Relaxed structures: I41/amd TiO2(101) on Pnnm OsP2(001)

3 cells of TiO2(101) on 2 of OsP2(001), with [1-3-1] along [110]; the film is strained by +3.8% and −0.6% in the plane and −1.0% along its normal. The learned potential PET-MAD placed the film on the substrate, for up to three pairs of terminations. DFT then relaxed up to 6 Å on each side of the interface, with the rest of the substrate held and the rest of the film rigid, and the same atoms of each slab alone.

The interface (72 O, 32 Os, 64 P and 36 Ti atoms), relaxed in r2SCAN+rVV10:
204
Lattice="5.088 5.8946 0 -5.088 5.8946 0 0 0 57.6" pbc="T T F"
Os -2.544 2.951 7.307
Os 2.544 2.951 7.307
P -3.324 5.108 7.287
P 1.764 5.108 7.287
P -1.767 6.685 7.29
P 3.321 6.685 7.29
P 0.844 2.211 8.605
P -0.841 3.684 8.603
P 0.844 8.106 8.605
P -0.841 9.579 8.603
Os -5.082 5.894 8.67
Os 0.006 5.894 8.67
Os -2.544 2.948 10.136
Os 2.544 2.948 10.136
P -3.363 5.144 10.12
P 1.725 5.144 10.12
P -1.722 6.648 10.12
P 3.366 6.648 10.12
P 0.832 2.211 11.57
P -0.831 3.682 11.569
Os -5.087 5.894 11.553
Os 0.001 5.894 11.553
P 0.832 8.105 11.57
P -0.831 9.576 11.569
Os -2.544 2.947 13.019
Os 2.544 2.947 13.019
P -3.372 5.146 13.019
P 1.716 5.146 13.019
P -1.716 6.643 13.019
P 3.372 6.643 13.019
Os 0 0 14.485
P 0.828 2.199 14.485
P -0.828 3.696 14.485
Os 0 5.895 14.485
P 0.828 8.094 14.485
P -0.828 9.59 14.485
Os -2.544 2.947 15.951
Os 2.544 2.947 15.951
P -3.372 5.146 15.951
P 1.716 5.146 15.951
P -1.716 6.643 15.951
P 3.372 6.643 15.951
Os 0 0 17.416
P 0.828 2.199 17.416
P -0.828 3.696 17.416
Os 0 5.895 17.416
P 0.828 8.094 17.416
P -0.828 9.59 17.416
Os -2.544 2.947 18.882
Os 2.544 2.947 18.882
P -3.372 5.146 18.882
P 1.716 5.146 18.882
P -1.716 6.643 18.882
P 3.372 6.643 18.882
Os 0 0 20.347
P 0.828 2.199 20.347
P -0.828 3.696 20.347
Os 0 5.895 20.347
P 0.828 8.094 20.347
P -0.828 9.59 20.347
Os -2.544 2.947 21.813
Os 2.544 2.947 21.813
P -3.372 5.146 21.813
P 1.716 5.146 21.813
P -1.716 6.643 21.813
P 3.372 6.643 21.813
Os 0 0 23.279
P 0.828 2.199 23.279
P -0.828 3.696 23.279
Os 0 5.895 23.279
P 0.828 8.094 23.279
P -0.828 9.59 23.279
P 1.719 5.145 24.749
Os -2.542 8.832 24.739
Os -2.542 2.949 24.762
P -3.373 5.146 24.761
P -1.711 6.64 24.77
P 3.375 6.641 24.756
P 0.823 2.18 26.191
P -0.801 3.716 26.167
Os 0.019 5.899 26.184
P 0.832 8.091 26.232
P -0.83 9.577 26.222
Os 0.001 11.779 26.218
Os -2.566 8.816 27.619
Os -2.514 2.967 27.704
P 1.737 5.135 27.67
P 3.403 6.643 27.731
P -3.43 5.17 27.763
P -1.706 6.628 27.823
P -0.762 3.762 28.934
Os 0.066 5.868 29.085
P -0.92 9.482 29.137
P 0.901 2.134 29.169
Os 4.971 5.867 29.185
P 0.882 8.227 29.204
O 1.286 5.537 30.703
O 1.239 8.929 30.705
O 1.368 2.175 30.761
O 4.364 5.633 31.158
Ti -0.482 1.619 31.468
O -0.974 3.588 31.513
Ti -0.623 5.57 31.499
Ti -0.626 9.441 31.577
O -0.907 7.542 31.756
O -2.511 5.597 31.971
Ti 2.205 5.558 32.243
O 2.812 7.451 32.181
Ti -2.716 3.438 32.277
O 2.784 3.714 32.286
Ti -2.702 7.463 32.33
O 0.507 1.519 33.029
O 0.601 9.678 33.024
O 0.526 5.551 33.074
O -2.318 3.553 34.146
O 2.752 5.624 34.212
O -2.368 7.533 34.18
Ti 0.885 9.553 34.947
Ti 0.865 1.67 34.978
O 0.554 3.599 35.049
Ti 0.913 5.614 34.968
O 0.545 7.552 35.028
O -4.515 5.577 35.108
O -0.923 5.583 35.633
O -0.917 9.505 35.614
O -0.913 1.656 35.663
Ti -1.24 3.617 35.759
Ti 3.848 5.582 35.759
Ti -1.24 7.547 35.759
O 1.966 5.563 36.51
O -3.122 7.528 36.51
O 1.966 9.493 36.51
O -0.939 3.634 37.658
O 4.149 5.599 37.658
O -0.939 7.564 37.658
Ti -2.818 3.615 38.406
Ti 2.27 5.58 38.406
Ti -2.818 7.545 38.406
O 1.942 3.615 38.534
O -3.146 5.58 38.534
O 1.942 7.545 38.534
O 0.477 1.652 39.116
O 0.477 5.582 39.116
O 0.477 9.512 39.116
Ti 0.15 3.617 39.24
Ti 0.15 7.547 39.24
Ti 0.15 11.477 39.24
O -1.732 3.598 39.991
O 3.356 5.563 39.991
O -1.732 7.528 39.991
O 0.451 3.634 41.139
O -4.637 5.599 41.139
O 0.451 7.564 41.139
Ti -1.428 3.615 41.887
Ti 3.66 5.58 41.887
Ti -1.428 7.545 41.887
O -1.756 5.58 42.015
O 3.332 7.545 42.015
O -1.756 9.509 42.015
O 1.867 5.582 42.597
O -3.221 7.547 42.597
O 1.867 9.512 42.597
Ti 1.54 3.617 42.72
Ti -3.548 5.582 42.72
Ti 1.54 7.547 42.72
O -0.342 3.598 43.471
O 4.746 5.563 43.471
O -0.342 7.528 43.471
O 1.841 3.634 44.619
O -3.247 5.599 44.619
O 1.841 7.564 44.619
Ti -0.038 3.615 45.368
Ti -0.038 7.545 45.368
Ti -0.038 11.475 45.368
O -0.366 1.65 45.496
O -0.366 5.58 45.496
O -0.366 9.509 45.496
O -1.839 3.619 46.034
O 3.249 5.583 46.034
O -1.839 7.548 46.034
Ti 2.894 3.604 46.143
Ti -2.194 5.569 46.143
Ti 2.894 7.534 46.143
O 1.094 3.612 46.966
O -3.994 5.577 46.966
O 1.094 7.542 46.966
O -1.74 5.585 48.024
O 3.348 7.55 48.024
O -1.74 9.515 48.024
O 1.142 1.652 49.047
Ti 1.468 3.619 48.987
Ti -3.62 5.584 48.987
O 1.142 5.582 49.047
Ti 1.468 7.549 48.987
O 1.142 9.512 49.047
Ti -0.798 1.651 49.518
Ti -0.798 5.581 49.518
Ti -0.798 9.51 49.518
O -0.345 3.619 49.686
O 4.743 5.584 49.686
O -0.345 7.549 49.686
O 2.683 3.619 50.387
O -2.405 5.583 50.387
O 2.683 7.548 50.387

The strained slab of I41/amd TiO2(101) alone (72 O and 36 Ti atoms), relaxed in r2SCAN+rVV10:
108
Lattice="5.088 5.8946 0 -5.088 5.8946 0 0 0 33.6" pbc="T T F"
O 1.152 1.62 6.975
O 1.152 5.55 6.975
O 1.152 9.48 6.975
O -0.917 3.589 7.68
O 4.171 5.554 7.68
O -0.917 7.519 7.68
Ti -0.449 1.62 7.831
Ti -0.449 5.55 7.831
Ti -0.449 9.479 7.831
O 2.692 3.603 8.323
O -2.396 5.568 8.323
O 2.692 7.533 8.323
Ti -2.717 3.526 8.385
Ti 2.371 5.491 8.384
Ti -2.717 7.456 8.385
O 0.476 1.603 9.338
O 0.476 5.533 9.338
O 0.476 9.463 9.339
O -2.35 3.612 10.396
O 2.738 5.577 10.396
O -2.35 7.542 10.396
Ti 0.939 1.693 11.217
Ti 0.939 5.623 11.217
Ti 0.939 9.552 11.217
O 0.584 3.594 11.318
O -4.504 5.559 11.318
O 0.584 7.523 11.318
O -0.895 1.641 11.894
O -0.895 5.571 11.895
O -0.895 9.501 11.895
Ti -1.213 3.595 11.992
Ti 3.875 5.56 11.992
Ti -1.213 7.525 11.992
O 1.993 5.541 12.743
O -3.095 7.506 12.743
O 1.993 9.47 12.743
O -0.912 3.612 13.891
O 4.176 5.577 13.891
O -0.912 7.542 13.891
Ti -2.791 3.593 14.639
Ti 2.297 5.558 14.639
Ti -2.791 7.522 14.639
O 1.969 3.592 14.767
O -3.119 5.557 14.767
O 1.969 7.522 14.767
O 0.504 1.63 15.349
O 0.504 5.56 15.349
O 0.504 9.489 15.349
Ti 0.178 3.595 15.472
Ti 0.178 7.524 15.472
Ti 0.178 11.454 15.472
O -1.704 3.576 16.224
O 3.383 5.541 16.224
O -1.704 7.506 16.224
O 0.478 3.612 17.372
O -4.61 5.577 17.372
O 0.478 7.542 17.372
Ti -1.401 3.593 18.12
Ti 3.687 5.558 18.12
Ti -1.401 7.522 18.12
O -1.729 5.557 18.248
O 3.359 7.522 18.248
O -1.729 9.487 18.248
O 1.894 5.56 18.83
O -3.194 7.525 18.83
O 1.894 9.489 18.83
Ti 1.568 3.595 18.953
Ti -3.52 5.56 18.953
Ti 1.568 7.524 18.953
O -0.314 3.576 19.704
O 4.774 5.541 19.704
O -0.314 7.505 19.704
O 1.868 3.612 20.852
O -3.22 5.577 20.852
O 1.868 7.542 20.852
Ti -0.011 3.593 21.6
Ti -0.011 7.522 21.6
Ti -0.011 11.452 21.6
O -0.339 1.628 21.729
O -0.339 5.557 21.729
O -0.339 9.487 21.729
O -1.811 3.596 22.267
O 3.276 5.561 22.267
O -1.812 7.526 22.267
Ti 2.922 3.582 22.376
Ti -2.167 5.547 22.376
Ti 2.921 7.512 22.376
O 1.121 3.59 23.199
O -3.967 5.554 23.199
O 1.121 7.519 23.199
O -1.713 5.563 24.256
O 3.375 7.528 24.256
O -1.713 9.492 24.256
Ti 1.495 3.597 25.22
Ti -3.593 5.562 25.22
Ti 1.495 7.527 25.22
O 1.17 1.63 25.279
O 1.17 5.56 25.279
O 1.17 9.489 25.279
Ti -0.771 1.629 25.751
Ti -0.771 5.558 25.751
Ti -0.771 9.488 25.751
O -0.317 3.597 25.918
O 4.77 5.561 25.918
O -0.317 7.526 25.918
O 2.71 3.596 26.62
O -2.378 5.561 26.62
O 2.71 7.526 26.62
